Relaxed structures: amorphous Al0.5Sr0.5O0.91N0.23 on GaN

The learned potential PET-MAD made the insulator by melting and quenching. DFT then relaxed each cell, the stacks only partly.

A periodic stack with two interfaces, and hydrogen caps where the channel is cut (Al28Ga120H18N134O58Sr28), relaxed in r2SCAN:
386
Lattice="9.5674 5.5237 0 -9.5674 5.5237 0 0 0 49.8681" pbc="T T T"
Ga -1.604 2.746 0.047
Ga -0.008 5.51 0.019
Ga 6.344 5.529 0.016
Ga -3.178 5.572 0.026
Ga -4.763 2.773 0.104
Ga 1.666 8.26 0.11
Ga -0.01 11.012 0.074
N 0.025 1.826 0.595
N 3.187 1.849 0.577
N 1.574 4.594 0.646
N 4.766 4.602 0.637
N -4.773 4.657 0.642
N 0.013 7.366 0.593
N -7.96 4.6 0.662
N -1.6 4.613 0.663
N 7.951 4.6 0.659
N 3.217 7.333 0.703
N -3.136 7.388 0.672
N 6.382 7.351 0.685
Ga 0.01 1.844 2.574
Ga 3.187 1.843 2.553
Ga -7.966 4.608 2.605
Ga -4.783 4.619 2.591
Ga -1.597 4.608 2.602
Ga 1.593 4.6 2.584
Ga 4.78 4.604 2.581
Ga 7.965 4.598 2.597
Ga -3.179 7.371 2.597
Ga -0.007 7.365 2.578
Ga 3.193 7.353 2.624
Ga 6.38 7.359 2.614
N 0 0 3.237
N -4.784 2.762 3.237
N -1.595 2.762 3.237
N 1.595 2.762 3.237
N 4.784 2.762 3.237
N -6.378 5.524 3.237
N -3.189 5.524 3.237
N 0 5.524 3.237
N 3.189 5.524 3.237
N 6.378 5.524 3.237
N -1.595 8.286 3.237
N 1.595 8.286 3.237
Ga 0 0 5.194
Ga -4.784 2.762 5.194
Ga -1.595 2.762 5.194
Ga 1.595 2.762 5.194
Ga 4.784 2.762 5.194
Ga -6.378 5.524 5.194
Ga -3.189 5.524 5.194
Ga 0 5.524 5.194
Ga 3.189 5.524 5.194
Ga 6.378 5.524 5.194
Ga -1.595 8.286 5.194
Ga 1.595 8.286 5.194
N -3.189 1.841 5.834
N 0 1.841 5.834
N 3.189 1.841 5.834
N -7.973 4.603 5.834
N -4.784 4.603 5.834
N -1.595 4.603 5.834
N 1.595 4.603 5.834
N 4.784 4.603 5.834
N 7.973 4.603 5.834
N -3.189 7.365 5.834
N 0 7.365 5.834
N 3.189 7.365 5.834
Ga -3.189 1.841 7.791
Ga 0 1.841 7.791
Ga 3.189 1.841 7.791
Ga -7.973 4.603 7.791
Ga -4.784 4.603 7.791
Ga -1.595 4.603 7.791
Ga 1.595 4.603 7.791
Ga 4.784 4.603 7.791
Ga 7.973 4.603 7.791
Ga -3.189 7.365 7.791
Ga 0 7.365 7.791
Ga 3.189 7.365 7.791
N 0 0 8.432
N -4.784 2.762 8.432
N -1.595 2.762 8.432
N 1.595 2.762 8.432
N 4.784 2.762 8.432
N -6.378 5.524 8.432
N -3.189 5.524 8.432
N 0 5.524 8.432
N 3.189 5.524 8.432
N 6.378 5.524 8.432
N -1.595 8.286 8.432
N 1.595 8.286 8.432
Ga 0 0 10.389
Ga -4.784 2.762 10.389
Ga -1.595 2.762 10.389
Ga 1.595 2.762 10.389
Ga 4.784 2.762 10.389
Ga -6.378 5.524 10.389
Ga -3.189 5.524 10.389
Ga 0 5.524 10.389
Ga 3.189 5.524 10.389
Ga 6.378 5.524 10.389
Ga -1.595 8.286 10.389
Ga 1.595 8.286 10.389
N -3.189 1.841 11.029
N 0 1.841 11.029
N 3.189 1.841 11.029
N -7.973 4.603 11.029
N -4.784 4.603 11.029
N -1.595 4.603 11.029
N 1.595 4.603 11.029
N 4.784 4.603 11.029
N 7.973 4.603 11.029
N -3.189 7.365 11.029
N 0 7.365 11.029
N 3.189 7.365 11.029
H -3.189 1.841 12.049
H 0 1.841 12.049
H 3.189 1.841 12.049
H -7.973 4.603 12.049
H -1.595 4.603 12.049
H 4.784 4.603 12.049
H -3.189 7.365 12.049
H 0 7.365 12.049
H 3.189 7.365 12.049
H -3.189 1.841 16.009
H 0 1.841 16.009
H 3.189 1.841 16.009
H -7.973 4.603 16.009
H -1.595 4.603 16.009
H 4.784 4.603 16.009
H -3.189 7.365 16.009
H 0 7.365 16.009
H 3.189 7.365 16.009
N -3.189 1.841 17.029
N 0 1.841 17.029
N 3.189 1.841 17.029
N -7.973 4.603 17.029
N -4.784 4.603 17.029
N -1.595 4.603 17.029
N 1.595 4.603 17.029
N 4.784 4.603 17.029
N 7.973 4.603 17.029
N -3.189 7.365 17.029
N 0 7.365 17.029
N 3.189 7.365 17.029
Ga 0 0 17.669
Ga -4.784 2.762 17.669
Ga -1.595 2.762 17.669
Ga 1.595 2.762 17.669
Ga 4.784 2.762 17.669
Ga -6.378 5.524 17.669
Ga -3.189 5.524 17.669
Ga 0 5.524 17.669
Ga 3.189 5.524 17.669
Ga 6.378 5.524 17.669
Ga -1.595 8.286 17.669
Ga 1.595 8.286 17.669
N 0 0 19.626
N -4.784 2.762 19.626
N -1.595 2.762 19.626
N 1.595 2.762 19.626
N 4.784 2.762 19.626
N -6.378 5.524 19.626
N -3.189 5.524 19.626
N 0 5.524 19.626
N 3.189 5.524 19.626
N 6.378 5.524 19.626
N -1.595 8.286 19.626
N 1.595 8.286 19.626
Ga -3.189 1.841 20.266
Ga 0 1.841 20.266
Ga 3.189 1.841 20.266
Ga -7.973 4.603 20.266
Ga -4.784 4.603 20.266
Ga -1.595 4.603 20.266
Ga 1.595 4.603 20.266
Ga 4.784 4.603 20.266
Ga 7.973 4.603 20.266
Ga -3.189 7.365 20.266
Ga 0 7.365 20.266
Ga 3.189 7.365 20.266
N -3.189 1.841 22.223
N 0 1.841 22.223
N 3.189 1.841 22.223
N -7.973 4.603 22.223
N -4.784 4.603 22.223
N -1.595 4.603 22.223
N 1.595 4.603 22.223
N 4.784 4.603 22.223
N 7.973 4.603 22.223
N -3.189 7.365 22.223
N 0 7.365 22.223
N 3.189 7.365 22.223
Ga 0 0 22.863
Ga -4.784 2.762 22.863
Ga -1.595 2.762 22.863
Ga 1.595 2.762 22.863
Ga 4.784 2.762 22.863
Ga -6.378 5.524 22.863
Ga -3.189 5.524 22.863
Ga 0 5.524 22.863
Ga 3.189 5.524 22.863
Ga 6.378 5.524 22.863
Ga -1.595 8.286 22.863
Ga 1.595 8.286 22.863
N 0 0 24.82
N -4.784 2.762 24.82
N -1.595 2.762 24.82
N 1.595 2.762 24.82
N 4.784 2.762 24.82
N -6.378 5.524 24.82
N -3.189 5.524 24.82
N 0 5.524 24.82
N 3.189 5.524 24.82
N 6.378 5.524 24.82
N -1.595 8.286 24.82
N 1.595 8.286 24.82
Ga -0.019 1.831 25.439
Ga -4.779 4.635 25.437
Ga 1.593 4.619 25.443
Ga 3.162 7.349 25.428
Ga 6.401 7.341 25.42
Ga -7.976 4.61 25.463
Ga -1.607 4.607 25.468
Ga 4.776 4.606 25.492
Ga -6.352 7.36 25.459
Ga -3.175 7.365 25.519
Ga -0.001 7.364 25.518
Ga -1.589 10.11 25.495
N -0.036 1.85 27.406
N -7.972 4.644 27.374
N -4.791 4.607 27.413
N -1.651 4.582 27.388
N 1.586 4.577 27.399
N 4.741 4.621 27.424
N 3.185 7.349 27.389
N 6.383 7.315 27.388
N -1.581 10.09 27.419
N -3.168 7.341 27.457
N 0.08 7.306 27.482
N -6.348 7.363 27.458
Ga 4.791 8.266 27.633
Ga 1.589 2.733 27.753
Ga -1.633 2.757 28.07
Ga -0.038 5.428 28.06
Ga -6.383 5.516 28.119
Ga -3.204 5.526 28.144
Ga 6.38 5.466 28.064
Ga 9.541 5.515 28.076
Ga -4.734 8.313 28.105
Ga 1.646 8.351 28.057
Ga 3.151 5.519 28.163
Ga -1.493 8.232 28.266
O -0.243 4.981 29.846
O 1.948 8.722 29.84
O 0.23 0.215 29.857
O -1.91 2.773 29.876
O 5.063 2.963 29.901
O 6.43 5.318 29.882
O -6.354 5.459 29.942
O 2.793 5.687 29.92
O -3.288 5.19 29.98
N -1.385 8.221 30.113
Al -1.79 4.426 30.549
Al -7.96 4.848 30.492
Al -2.898 9.128 30.463
Sr 0.766 6.944 30.838
Sr -5.031 3.442 31.166
Sr -1.791 1.04 31.533
Sr 4.33 4.949 31.526
Sr -4.766 6.817 31.668
O 2.464 1.943 31.886
Sr 0.85 3.62 31.993
O 6.377 3.808 32.164
O -1.539 4.252 32.242
O 1.281 10.226 32.209
O 5.403 6.993 32.389
O -5.61 4.808 32.929
Al -7.739 6.237 32.961
Sr -1.075 8.645 33.022
N 0.856 6.756 33.262
O 0.12 1.485 33.408
Al 5.344 6.553 34.076
Al 2.027 5.758 34.192
O -3.884 6.574 34.212
Sr 2.184 8.897 34.312
Sr -1.165 5.324 34.357
Al -5.394 5.657 34.486
N 1.429 4.087 34.61
N -7.062 6.467 34.691
Al -0.797 0.611 34.781
N 3.677 6.352 34.798
O -0.119 10.013 34.785
Al 1.254 2.297 34.916
N 6.919 6.136 34.896
O -1.508 7.69 35.313
O -5.392 4.338 35.712
Al -3.271 7.441 35.656
O 5.538 3.499 35.925
O -0.006 1.648 35.98
Al -0.478 8.898 36.182
Al 6.557 4.896 36.271
Sr 3.273 4.242 36.545
O 1.136 8.415 36.761
Al -4.438 4.869 37.127
N -3.48 6.364 37.074
Sr 4.121 7.67 37.08
N -1.441 10.014 37.254
Sr -8.004 5.623 37.36
Sr -1.734 1.973 37.614
O -3.504 3.48 37.606
O 5.745 5.691 37.671
O 2.283 2.415 37.871
O -5.734 5.053 38.386
Sr -4.989 7.567 38.609
Sr -1.891 5.374 38.69
O -0.308 3.522 38.843
Al 7.239 4.809 38.795
Sr 1.165 7.373 39.028
Al 1.474 3.463 39.074
N 2.378 5.113 39.13
O 6.222 3.686 39.68
Al -6.248 4.238 39.84
O 7.634 6.179 39.802
O 3.496 7.984 39.752
Sr 4.753 5.793 39.866
O 1.578 10.057 40.001
N -1.255 7.177 40.587
O -4.288 6.847 40.742
O 1.544 2.704 40.761
O -2.558 4.514 40.847
Al -2.928 8.006 40.938
Sr -0.965 2.638 40.963
N -5.557 4.379 41.618
Al -3.979 5.331 41.617
Al 3.661 8.046 41.645
Sr 2.055 4.939 41.703
Al -1.499 5.726 41.719
Sr -7.548 6.138 41.802
Sr 0.142 8.838 41.81
O 4.742 6.741 42.067
O 2.116 7.492 42.327
O -0.165 4.81 42.383
O -3.098 8.886 42.507
N -2.836 6.03 43.023
Sr 6.403 5.62 43.332
O 0.176 10.816 43.337
Al -2.706 7.733 43.835
O -0.941 8.197 44.068
Sr -0.48 5.609 44.594
Sr 2.904 7.137 44.702
Al -0.394 9.793 44.655
Sr -4.12 5.224 44.998
O 4.95 6.039 45.075
N -3.526 7.646 45.483
O 1.684 4.941 45.611
O 7.973 5.202 45.625
O -5.718 3.535 45.751
O -2.044 4.267 45.792
O 0.848 9.434 45.848
Sr 4.416 4.165 46.368
Sr -3.451 2.025 46.526
Sr 1.332 0.915 46.596
Al -3.037 7.469 47.22
Al 1.519 4.655 47.323
Al 7.764 4.763 47.312
Al -6.243 3.669 47.391
Al 0.308 8.938 47.412
Al -1.659 4.529 47.454
N -1.472 8.457 47.804
O 1.58 2.94 47.897
O -6.55 5.329 47.958
O -0.066 5.259 47.962
O 2.946 5.382 48.047
O 6.404 5.534 48.027
O -2.834 5.781 48.021
O -1.744 2.928 48.123
O -4.402 8.166 48.1
O 1.798 8.353 48.094
O -0.134 10.69 48.058
O -4.927 2.872 48.192
Ga 1.605 2.785 49.771
Ga -6.378 5.534 49.804
Ga 3.179 5.519 49.844
Ga -1.585 8.306 49.784
Ga -4.745 8.282 49.863

A periodic stack with two interfaces, and hydrogen caps where the channel is cut (Al28Ga120H18N134O58Sr28), relaxed in r2SCAN:
386
Lattice="9.5674 5.5237 0 -9.5674 5.5237 0 0 0 49.965" pbc="T T T"
Ga -4.652 8.254 0.038
Ga -1.542 8.289 0.049
Ga 1.621 8.277 0.029
Ga -1.531 2.784 0.42
N -4.93 4.571 0.542
N -3.166 1.851 0.615
N 0.109 1.882 0.572
N -7.98 4.638 0.612
N 4.81 4.593 0.631
N 7.987 4.625 0.639
N 3.165 7.242 0.615
N -3.094 7.254 0.598
N 3.267 1.935 0.726
N -1.616 4.621 0.672
N 0.016 7.394 0.682
N 1.494 4.633 0.77
Ga -4.813 4.603 2.523
Ga 0.048 1.837 2.608
Ga 3.199 1.851 2.618
Ga -7.964 4.606 2.569
Ga -1.595 4.643 2.625
Ga 1.582 4.61 2.636
Ga 4.776 4.6 2.583
Ga -3.175 7.345 2.567
Ga 3.18 7.339 2.563
Ga 0.006 7.366 2.6
Ga 6.355 7.357 2.617
Ga -1.591 10.127 2.593
N 0 0 3.237
N -4.784 2.762 3.237
N -1.595 2.762 3.237
N 1.595 2.762 3.237
N 4.784 2.762 3.237
N -6.378 5.524 3.237
N -3.189 5.524 3.237
N 0 5.524 3.237
N 3.189 5.524 3.237
N 6.378 5.524 3.237
N -1.595 8.286 3.237
N 1.595 8.286 3.237
Ga 0 0 5.194
Ga -4.784 2.762 5.194
Ga -1.595 2.762 5.194
Ga 1.595 2.762 5.194
Ga 4.784 2.762 5.194
Ga -6.378 5.524 5.194
Ga -3.189 5.524 5.194
Ga 0 5.524 5.194
Ga 3.189 5.524 5.194
Ga 6.378 5.524 5.194
Ga -1.595 8.286 5.194
Ga 1.595 8.286 5.194
N -3.189 1.841 5.835
N 0 1.841 5.835
N 3.189 1.841 5.835
N -7.973 4.603 5.835
N -4.784 4.603 5.835
N -1.595 4.603 5.835
N 1.595 4.603 5.835
N 4.784 4.603 5.835
N 7.973 4.603 5.835
N -3.189 7.365 5.835
N 0 7.365 5.835
N 3.189 7.365 5.835
Ga -3.189 1.841 7.792
Ga 0 1.841 7.792
Ga 3.189 1.841 7.792
Ga -7.973 4.603 7.792
Ga -4.784 4.603 7.792
Ga -1.595 4.603 7.792
Ga 1.595 4.603 7.792
Ga 4.784 4.603 7.792
Ga 7.973 4.603 7.792
Ga -3.189 7.365 7.792
Ga 0 7.365 7.792
Ga 3.189 7.365 7.792
N 0 0 8.432
N -4.784 2.762 8.432
N -1.595 2.762 8.432
N 1.595 2.762 8.432
N 4.784 2.762 8.432
N -6.378 5.524 8.432
N -3.189 5.524 8.432
N 0 5.524 8.432
N 3.189 5.524 8.432
N 6.378 5.524 8.432
N -1.595 8.286 8.432
N 1.595 8.286 8.432
Ga 0 0 10.389
Ga -4.784 2.762 10.389
Ga -1.595 2.762 10.389
Ga 1.595 2.762 10.389
Ga 4.784 2.762 10.389
Ga -6.378 5.524 10.389
Ga -3.189 5.524 10.389
Ga 0 5.524 10.389
Ga 3.189 5.524 10.389
Ga 6.378 5.524 10.389
Ga -1.595 8.286 10.389
Ga 1.595 8.286 10.389
N -3.189 1.841 11.029
N 0 1.841 11.029
N 3.189 1.841 11.029
N -7.973 4.603 11.029
N -4.784 4.603 11.029
N -1.595 4.603 11.029
N 1.595 4.603 11.029
N 4.784 4.603 11.029
N 7.973 4.603 11.029
N -3.189 7.365 11.029
N 0 7.365 11.029
N 3.189 7.365 11.029
H -3.189 1.841 12.049
H 0 1.841 12.049
H 3.189 1.841 12.049
H -7.973 4.603 12.049
H -1.595 4.603 12.049
H 4.784 4.603 12.049
H -3.189 7.365 12.049
H 0 7.365 12.049
H 3.189 7.365 12.049
H -3.189 1.841 16.009
H 0 1.841 16.009
H 3.189 1.841 16.009
H -7.973 4.603 16.009
H -1.595 4.603 16.009
H 4.784 4.603 16.009
H -3.189 7.365 16.009
H 0 7.365 16.009
H 3.189 7.365 16.009
N -3.189 1.841 17.029
N 0 1.841 17.029
N 3.189 1.841 17.029
N -7.973 4.603 17.029
N -4.784 4.603 17.029
N -1.595 4.603 17.029
N 1.595 4.603 17.029
N 4.784 4.603 17.029
N 7.973 4.603 17.029
N -3.189 7.365 17.029
N 0 7.365 17.029
N 3.189 7.365 17.029
Ga 0 0 17.669
Ga -4.784 2.762 17.669
Ga -1.595 2.762 17.669
Ga 1.595 2.762 17.669
Ga 4.784 2.762 17.669
Ga -6.378 5.524 17.669
Ga -3.189 5.524 17.669
Ga 0 5.524 17.669
Ga 3.189 5.524 17.669
Ga 6.378 5.524 17.669
Ga -1.595 8.286 17.669
Ga 1.595 8.286 17.669
N 0 0 19.626
N -4.784 2.762 19.626
N -1.595 2.762 19.626
N 1.595 2.762 19.626
N 4.784 2.762 19.626
N -6.378 5.524 19.626
N -3.189 5.524 19.626
N 0 5.524 19.626
N 3.189 5.524 19.626
N 6.378 5.524 19.626
N -1.595 8.286 19.626
N 1.595 8.286 19.626
Ga -3.189 1.841 20.266
Ga 0 1.841 20.266
Ga 3.189 1.841 20.266
Ga -7.973 4.603 20.266
Ga -4.784 4.603 20.266
Ga -1.595 4.603 20.266
Ga 1.595 4.603 20.266
Ga 4.784 4.603 20.266
Ga 7.973 4.603 20.266
Ga -3.189 7.365 20.266
Ga 0 7.365 20.266
Ga 3.189 7.365 20.266
N -3.189 1.841 22.223
N 0 1.841 22.223
N 3.189 1.841 22.223
N -7.973 4.603 22.223
N -4.784 4.603 22.223
N -1.595 4.603 22.223
N 1.595 4.603 22.223
N 4.784 4.603 22.223
N 7.973 4.603 22.223
N -3.189 7.365 22.223
N 0 7.365 22.223
N 3.189 7.365 22.223
Ga 0 0 22.863
Ga -4.784 2.762 22.863
Ga -1.595 2.762 22.863
Ga 1.595 2.762 22.863
Ga 4.784 2.762 22.863
Ga -6.378 5.524 22.863
Ga -3.189 5.524 22.863
Ga 0 5.524 22.863
Ga 3.189 5.524 22.863
Ga 6.378 5.524 22.863
Ga -1.595 8.286 22.863
Ga 1.595 8.286 22.863
N 0 0 24.82
N -4.784 2.762 24.82
N -1.595 2.762 24.82
N 1.595 2.762 24.82
N 4.784 2.762 24.82
N -6.378 5.524 24.82
N -3.189 5.524 24.82
N 0 5.524 24.82
N 3.189 5.524 24.82
N 6.378 5.524 24.82
N -1.595 8.286 24.82
N 1.595 8.286 24.82
Ga 0.024 1.83 25.425
Ga -4.796 4.646 25.433
Ga 3.18 7.337 25.405
Ga 6.381 7.346 25.402
Ga -7.963 4.635 25.457
Ga -1.591 4.641 25.471
Ga 1.599 4.602 25.533
Ga 4.777 4.59 25.509
Ga -0.025 7.345 25.455
Ga -6.373 7.364 25.51
Ga -3.195 7.373 25.492
Ga -1.593 10.123 25.466
N -4.852 4.645 27.349
N -0.004 1.811 27.374
N -3.206 1.86 27.437
N -7.981 4.629 27.43
N -1.568 4.637 27.444
N 7.968 4.607 27.383
N -6.385 7.347 27.43
N -0.003 7.321 27.423
N 3.171 7.347 27.404
N -3.174 7.369 27.408
N 1.625 4.598 27.488
N 4.787 4.601 27.45
Ga -4.827 2.826 27.677
Ga -1.558 2.789 27.71
Ga 1.563 8.303 27.711
Ga 1.613 2.745 28.105
Ga 6.371 5.492 28.088
Ga 9.535 5.506 28.055
Ga -4.782 8.256 28.122
Ga -1.601 8.276 28.069
Ga -3.233 5.537 28.169
Ga 3.224 5.492 28.238
Ga -6.374 5.536 28.289
Ga 0.051 5.494 28.254
O 1.235 2.476 29.851
N -3.572 5.319 29.921
O 6.664 5.609 29.875
O -4.81 8.131 29.927
O -1.368 8.499 29.851
O -0.041 10.993 29.944
O 3.432 5.821 29.988
O 0.153 5.579 30.054
N -6.542 5.61 30.156
Al -1.555 10.132 30.506
Al 1.417 0.88 30.613
Al -4.837 6.472 30.706
Sr -3.531 2.96 30.776
Sr 1.754 6.913 31.295
Sr -1.862 6.358 31.362
Sr 4.885 4.42 31.571
Sr 0.491 3.615 31.813
O -1.746 3.709 31.967
O 7.455 4.364 32.096
O 1.253 1.181 32.317
N -4.466 6.631 32.514
O -4.875 2.893 32.684
Sr -6.342 5.038 32.811
O 3.112 5.953 33.234
O -0.183 6.686 33.26
O 1.928 8.498 33.254
Al 3.495 7.611 33.638
Al 7.193 4.465 33.805
Sr -2.595 3.048 34.004
Al 0.372 8.14 34.069
O 7.067 6.166 34.235
Sr -0.026 0.71 34.318
O 5.745 3.649 34.315
O -0.918 9.242 34.493
Sr -2.783 6.78 34.61
Sr 3.758 2.215 34.744
O -0.069 2.995 34.922
Sr 1.153 5.343 35.009
O -7.506 5.177 35.164
O 3.854 8.143 35.342
O -1.908 4.784 35.741
Sr 5.112 5.514 35.73
O 1.044 7.867 35.728
O 3.059 4.232 35.864
Al 2.384 9.018 35.873
O -4.532 6.315 36.145
Al -0.772 3.608 36.464
Al -7.76 5.823 36.837
Sr -4.12 4.108 36.869
O 0.102 0.271 37.258
O 2.461 1.832 37.262
Al 2.367 3.615 37.348
O 6.95 5.155 37.261
Sr -0.893 8.854 37.325
O 0.674 4.272 37.357
O -7.015 4.289 37.458
N -1.867 2.683 37.62
Al -1.488 0.859 37.812
Sr -4.744 7.032 38.461
O 3.546 3.977 38.624
N -2.314 7.397 38.863
O -4.459 2.797 39.075
Al -2.689 2.543 39.272
Sr 6.043 4.467 39.41
Sr -0.906 5.294 39.394
O 7.53 6.475 39.602
Sr -7.768 4.664 39.745
O -0.486 9.391 39.72
Sr 3.489 6.424 39.79
Al -1.579 8.134 40.404
Al -4.5 3.902 40.547
N -5.401 5.45 40.516
O 1.323 5.387 40.512
O -2.638 3.721 40.627
Sr 2.476 3.353 40.759
O 2.079 8.089 40.834
O 4.371 4.788 41.258
O -0.707 6.922 41.4
O 1.659 1.102 41.541
Sr 8.76 5.535 41.532
Al 1.026 6.767 41.549
N -2.638 9.036 41.622
O 4.6 8.259 41.868
Al -6.225 6.147 42.026
Al 5.262 3.715 42.295
Al 2.914 8.347 42.414
N -5.582 7.793 42.886
Sr -3.025 2.965 43.14
O -6.658 4.566 43.067
N 1.786 7.046 43.186
Sr -1.431 7.874 43.57
O 0.13 9.771 43.619
N -1.653 1.059 43.669
O 5.546 4.232 44.123
Sr 1.753 2.688 44.351
Al 1.724 9.926 44.39
Al 6.571 5.666 44.549
Al -4.699 8.008 44.506
Al 9.096 5.575 44.617
O -3.37 6.967 44.853
Al 1.535 7.016 44.964
O 5.668 6.949 45.341
N -8.385 5.911 45.392
O 2.382 8.58 45.35
O 7.806 4.879 45.749
O -0.065 7.382 45.743
O 3.705 2.784 45.829
O 1.913 5.459 45.861
Sr 4.252 5.529 46.675
O 0.628 2.848 46.809
Sr -2.619 6.678 46.976
Al 1.052 1.082 47.081
Sr -6.116 4.049 47.14
Sr -2.718 2.364 47.206
Al 1.163 4.544 47.238
Al 7.99 4.665 47.473
Al 0.24 7.46 47.466
Al 3.523 2.481 47.553
O -0.264 0.228 48.056
O -3.328 4.702 48.101
O 6.552 5.44 48.121
N -0.008 5.725 48.066
N -6.967 6.454 48.112
O 4.649 7.696 48.118
O -1.239 8.524 48.093
O -4.418 8.021 48.194
O 1.573 8.353 48.164
N 2.64 4.023 48.379
Ga -3.263 5.338 49.837
Ga 0.014 0.027 49.944
Ga 1.779 2.91 49.889
Ga 3.102 5.327 49.924
Ga -0.015 5.558 49.92
Ga -6.498 5.728 49.865
Ga 4.711 8.191 49.874
Ga 6.373 5.514 49.959
